Relaxed structures from a DFT study of La on Al's site next to interstitial H in Al2O3 (R-3c)

They can include metastable forms, forms that only their symmetry keeps from distorting, and reference structures, such as a clean host or a free molecule. Many lattices were held, and may come from another functional. Learned potentials proposed many of the starting structures, and made any amorphous part.

A supercell with the defect (75 Al, 1 H, 1 La and 114 O atoms, charge -1), relaxed in r2SCAN:
191
Lattice="4.7596 10.9917 -4.3321 7.1393 -9.6178 -4.3321 -11.8989 -1.374 -4.3321" pbc="T T T"
Al -0.004 0.015 -10.982
Al -0.012 -2.721 -10.565
Al -2.384 1.361 -10.586
Al 2.371 1.36 -10.578
O -3.107 -5.387 -9.755
O -0.917 -4.136 -9.772
O -3.099 -2.861 -9.759
O 1.653 -2.854 -9.758
O 4.041 -1.246 -9.754
O -3.356 -0.01 -9.808
O 6.236 0.009 -9.772
O -0.732 1.302 -9.784
O 4.037 1.265 -9.752
O -3.118 2.858 -9.76
O -0.929 4.122 -9.761
O -0.736 -1.248 -9.714
O 1.47 0.007 -9.735
O 1.654 2.845 -9.748
O -3.125 5.372 -9.745
Al -4.748 -5.508 -8.909
Al -0.004 -5.487 -8.906
Al -2.411 -1.351 -8.882
Al 2.377 -1.36 -8.915
Al 7.145 -1.365 -8.908
Al -0.01 2.736 -8.929
Al 4.759 2.739 -8.899
Al -4.775 2.758 -8.911
Al -2.427 6.865 -8.905
Al -4.753 -8.259 -8.429
Al -2.358 -4.111 -8.426
Al 2.394 -4.109 -8.428
Al -4.772 0.004 -8.446
Al 4.764 -0.003 -8.426
Al 9.529 0.009 -8.422
Al -2.395 4.149 -8.44
Al 2.367 4.077 -8.421
Al -4.782 8.263 -8.405
Al -0.065 -0.02 -8.157
O -1.878 0.087 -7.794
O -3.944 -1.438 -7.684
O -3.838 -9.623 -7.581
O -6.409 -8.361 -7.608
O -1.662 -8.356 -7.579
O -4.03 -6.776 -7.588
O 0.719 -6.765 -7.569
O -6.213 -5.513 -7.595
O -1.464 -5.506 -7.58
O 3.306 -5.471 -7.564
O -4.035 -4.265 -7.603
O 0.756 -4.281 -7.587
O 5.513 -4.224 -7.586
O -1.535 -2.672 -7.647
O -6.432 -2.645 -7.59
O 3.177 -2.644 -7.607
O 7.88 -2.631 -7.588
O 1.017 -1.469 -7.603
O 5.698 -1.37 -7.595
O 10.437 -1.366 -7.588
O -6.412 -0.1 -7.577
O 3.133 -0.109 -7.583
O 7.87 -0.111 -7.606
O -4.1 1.549 -7.608
O 5.491 1.484 -7.595
O 10.252 1.485 -7.586
O 0.76 1.558 -7.599
O 3.311 2.74 -7.576
O 8.062 2.74 -7.6
O -6.254 2.774 -7.574
O -1.459 2.813 -7.601
O -4.057 4.049 -7.608
O 0.726 4.032 -7.576
O 5.487 4.004 -7.574
O -6.423 5.62 -7.584
O -1.667 5.621 -7.575
O 3.106 5.578 -7.57
O -3.845 6.891 -7.58
O -6.425 8.147 -7.564
O -1.658 8.142 -7.581
O -4.025 9.734 -7.575
O 0.911 6.843 -7.533
Al -4.799 -2.793 -6.786
Al 7.136 1.37 -6.754
Al -2.452 1.523 -6.789
Al -7.129 -6.887 -6.749
Al -2.393 -6.881 -6.737
Al 2.373 -6.839 -6.72
Al 0.115 -2.825 -6.71
Al 4.794 -2.751 -6.743
Al 9.524 -2.743 -6.737
Al -7.15 1.388 -6.736
Al 2.4 1.368 -6.738
Al -4.773 5.52 -6.743
Al -0.017 5.497 -6.727
Al 4.756 5.471 -6.719
Al -2.382 9.626 -6.735
H -0.257 -0.085 -6.472
Al -4.773 -5.501 -6.258
Al -0.006 -5.528 -6.253
Al 4.78 -5.506 -6.256
Al -7.13 -1.36 -6.261
Al 2.428 -1.424 -6.263
Al 7.151 -1.366 -6.258
Al 4.766 2.749 -6.256
Al -9.532 2.752 -6.257
Al -4.797 2.792 -6.258
Al 0 2.789 -6.271
Al -2.38 6.889 -6.258
Al 2.384 -9.589 -6.247
Al 2.363 6.865 -6.246
Al 7.14 6.86 -6.243
La -2.308 -1.311 -5.809
O 6.412 -8.161 -5.463
O 1.638 -2.887 -5.459
O 6.378 0.114 -5.456
O 4.04 -9.728 -5.441
O 1.643 -8.137 -5.397
O -0.924 -6.891 -5.409
O 3.845 -6.87 -5.411
O -3.12 -5.675 -5.408
O 1.653 -5.639 -5.401
O 6.429 -5.622 -5.42
O -5.602 -4.054 -5.44
O -0.725 -4.065 -5.405
O 4.093 -4.036 -5.403
O -3.489 -3.093 -5.393
O -8.06 -2.73 -5.406
O 6.241 -2.749 -5.423
O -10.238 -1.478 -5.396
O -5.464 -1.477 -5.427
O 4.064 -1.501 -5.418
O -7.873 0.114 -5.409
O 1.784 0.112 -5.403
O -3.351 0.531 -5.395
O -10.44 1.358 -5.427
O -5.754 1.431 -5.404
O 3.867 1.394 -5.406
O -1.014 1.535 -5.372
O 1.652 2.636 -5.414
O 6.397 2.648 -5.424
O -7.901 2.651 -5.406
O -3.142 2.823 -5.45
O 4.023 4.235 -5.415
O -5.505 4.259 -5.419
O -0.718 4.272 -5.414
O -3.306 5.539 -5.418
O 1.465 5.496 -5.396
O 6.203 5.492 -5.412
O -0.73 6.775 -5.413
O 4.023 6.771 -5.425
O 6.427 8.341 -5.378
O 1.652 8.365 -5.431
O 3.835 9.621 -5.44
O -0.26 -1.669 -5.241
Al 0.077 0.077 -4.779
Al 4.776 -8.247 -4.579
Al 2.456 -4.183 -4.573
Al -9.526 -0.005 -4.562
Al 4.765 -0.005 -4.581
Al 2.379 4.117 -4.569
Al -2.372 4.196 -4.578
Al 4.762 8.255 -4.559
Al -2.371 -4.239 -4.547
Al -4.863 0.071 -4.545
Al 2.38 -6.893 -4.087
Al -4.798 -2.815 -4.099
Al 4.769 -2.762 -4.096
Al -7.18 1.402 -4.092
Al 2.414 1.37 -4.087
Al -2.429 1.484 -4.089
Al 0.02 5.505 -4.089
Al 4.747 5.512 -4.083
Al 0.11 -2.794 -3.964
O -1.492 -0.04 -3.394
O -1.659 -2.863 -3.291
O -3.994 -1.265 -3.343
O 0.73 1.246 -3.296
O 3.099 5.387 -3.256
O 3.121 -5.408 -3.25
O 0.953 -4.173 -3.213
O 3.136 -2.884 -3.224
O -6.23 0.014 -3.249
O 3.324 0.004 -3.236
O -4.059 1.299 -3.191
O -1.658 2.893 -3.229
O 3.106 2.862 -3.246
O 0.922 4.114 -3.25
O 0.801 -1.303 -3.136
Al -2.374 -1.37 -2.406
Al 2.427 -1.382 -2.375
Al 0.005 2.729 -2.417
Al 0.041 -0.029 -1.985
